Relaxed surfaces of ScAgSe2 (I41/amd)

Miller indices refer to the conventional cell with roughly a = 5.5 Å, c = 11.3 Å. A slab's termination, or an adsorbate's site, needn't be the most stable one. Unless it was free, the lattice is the bulk crystal's, which may come from another functional.

A (101) slab (6 Ag, 6 Sc and 12 Se atoms), relaxed in r2SCAN with the first 8 atoms held:
24
Lattice="5.4861 0 0 -2.743 6.515 0 0 0 28.5843" pbc="T T F"
Ag 2.743 5.73 12.426
Se 0 5.973 12.539
Sc 2.743 1.895 13.67
Se 0 2.138 13.783
Se 2.743 4.333 14.801
Sc 0 4.575 14.914
Se 2.743 0.498 16.046
Ag 0 0.74 16.158
Se 2.743 1.886 7.485
Ag 0 1.968 8.052
Se 0 4.628 8.443
Sc 2.743 4.074 8.885
Sc 2.743 0.448 9.715
Se 0 0.063 9.861
Ag 0 3.575 10.982
Se 2.743 2.803 11.097
Se 0 3.668 17.487
Ag 2.743 2.896 17.602
Se 2.743 6.408 18.723
Sc 0 6.023 18.869
Sc 0 2.397 19.699
Se 2.743 1.843 20.141
Ag 2.743 4.502 20.532
Se 0 4.585 21.099

A (001) slab (6 Ag, 6 Sc and 12 Se atoms), relaxed in r2SCAN with the first 8 atoms held:
24
Lattice="5.4861 0 0 0 5.4861 0 0 0 30.2085" pbc="T T F"
Se 2.743 2.743 13.359
Sc 2.743 0 13.627
Ag 0 2.743 13.627
Se 0 0 13.894
Se 2.743 0 16.314
Sc 0 0 16.582
Ag 2.743 2.743 16.582
Se 0 2.743 16.849
Se 0 0 7.171
Ag 2.743 0 7.928
Sc 0 2.743 7.911
Se 2.743 2.743 7.957
Ag 0 0 9.808
Se 0 2.743 10.475
Sc 2.743 2.743 10.693
Se 2.743 0 10.942
Se 0 0 19.267
Sc 0 2.743 19.516
Se 2.743 2.743 19.733
Ag 2.743 0 20.401
Ag 0 0 22.28
Se 0 2.743 22.251
Sc 2.743 2.743 22.297
Se 2.743 0 23.038
